Relaxed crystal structures

CoO2H (R-3m), relaxed in r2SCAN:
{"group": "R-3m", "cell": {"a": 2.848, "c": 12.918}, "sites": [["Co", "3a", 0, 0, 0], ["O", "6c", 0, 0, 0.4072], ["H", "3b", 0, 0, 0.5]]}

Co2HTeO6 (P21), relaxed in r2SCAN:
{"group": "P2_1", "cell": {"a": 4.532, "b": 4.843, "c": 8.919, "beta": 90.37}, "sites": [["Te", "2a", 0.744, 0, 0.7388], ["Co", "2a", 0.728, 0.9706, 0.0969], ["Co", "2a", 0.7511, 0.0024, 0.404], ["O", "2a", 0.0191, 0.3071, 0.7545], ["O", "2a", 0.498, 0.6783, 0.7516], ["O", "2a", 0.0037, 0.3313, 0.0884], ["O", "2a", 0.4706, 0.6396, 0.0861], ["O", "2a", 0.0321, 0.328, 0.4137], ["O", "2a", 0.4682, 0.677, 0.4152], ["H", "2a", 0.8272, 0.4508, 0.0825]]}

Co3Pt2O6(OH)4 (P-1), relaxed in r2SCAN:
{"group": "P-1", "cell": {"a": 8.076, "b": 5.135, "c": 4.863, "alpha": 81.53, "beta": 105.73, "gamma": 71.36}, "sites": [["Co", "1a", 0, 0, 0], ["Co", "2i", 0.4106, 0.798, -0.0006], ["Pt", "2i", 0.2078, 0.3965, -0.0051], ["O", "2i", 0.0502, 0.282, 0.2145], ["O", "2i", 0.263, 0.6774, 0.2168], ["O", "2i", 0.4521, 0.0759, 0.2011], ["O", "2i", 0.6339, 0.4826, 0.2139], ["O", "2i", 0.8285, 0.8948, 0.2243], ["H", "2i", 0.3112, 0.6021, 0.4406], ["H", "2i", 0.8686, 0.8206, 0.4481]]}

Co(OH)2 (P-3m1), relaxed in HSE06:
{"group": "P-3m1", "cell": {"a": 3.188, "c": 4.729}, "sites": [["Co", "1a", 0, 0, 0], ["O", "2d", "1/3", "2/3", 0.2192], ["H", "2d", "1/3", "2/3", 0.4218]]}

CoO2H (R-3m), relaxed in HSE06:
{"group": "R-3m", "cell": {"a": 2.841, "c": 12.867}, "sites": [["Co", "3a", 0, 0, 0], ["O", "6c", 0, 0, 0.4071], ["H", "3b", 0, 0, 0.5]]}

Mg2Co2O(OH)7 (P1), relaxed in r2SCAN:
{"group": "P1", "cell": {"a": 6.163, "b": 6.124, "c": 4.483, "alpha": 90.89, "beta": 88.69, "gamma": 120.71}, "sites": [["Co", "1a", 0, 0, 0], ["Co", "1a", 0.4783, -0.0039, 0.026], ["Mg", "1a", -0.0003, 0.5118, 0.0144], ["Mg", "1a", 0.4977, 0.5035, -0.032], ["O", "1a", 0.1568, 0.3221, 0.2143], ["O", "1a", 0.6564, 0.3458, 0.2184], ["O", "1a", 0.1485, 0.8562, 0.237], ["O", "1a", 0.6837, 0.838, 0.219], ["O", "1a", 0.852, 0.6925, 0.7576], ["O", "1a", 0.3318, 0.6713, 0.767], ["O", "1a", 0.8352, 0.1596, 0.791], ["O", "1a", 0.3021, 0.1568, 0.7528], ["H", "1a", 0.1848, 0.3064, 0.4222], ["H", "1a", 0.6379, 0.3491, 0.4315], ["H", "1a", 0.6972, 0.8024, 0.4249], ["H", "1a", 0.9441, 0.7346, 0.5641], ["H", "1a", 0.2653, 0.0617, 0.5628], ["H", "1a", 0.3159, 0.7128, 0.5653], ["H", "1a", 0.8282, 0.1428, 0.5767]]}

Mg2Co2O(OH)7 (Pm), relaxed in r2SCAN:
{"group": "Pm", "cell": {"a": 10.68, "b": 3.026, "c": 4.536, "beta": 87.56}, "sites": [["Co", "1a", 0, 0, 0], ["Co", "1a", 0.4956, 0, -0.0048], ["Mg", "1b", 0.2352, 0.5, 0.0213], ["Mg", "1b", 0.7552, 0.5, -0.0279], ["O", "1b", 0.058, 0.5, 0.2249], ["O", "1a", 0.3197, 0, 0.2401], ["O", "1b", 0.5852, 0.5, 0.2178], ["O", "1a", 0.838, 0, 0.1984], ["O", "1b", 0.936, 0.5, 0.7624], ["O", "1a", 0.6747, 0, 0.7494], ["O", "1b", 0.4082, 0.5, 0.7735], ["O", "1a", 0.157, 0, 0.7847], ["H", "1a", 0.3147, 0, 0.4521], ["H", "1b", 0.5769, 0.5, 0.43], ["H", "1a", 0.852, 0, 0.4067], ["H", "1b", 0.98, 0.5, 0.5617], ["H", "1a", 0.6745, 0, 0.5378], ["H", "1b", 0.4122, 0.5, 0.5611], ["H", "1a", 0.1375, 0, 0.5786]]}
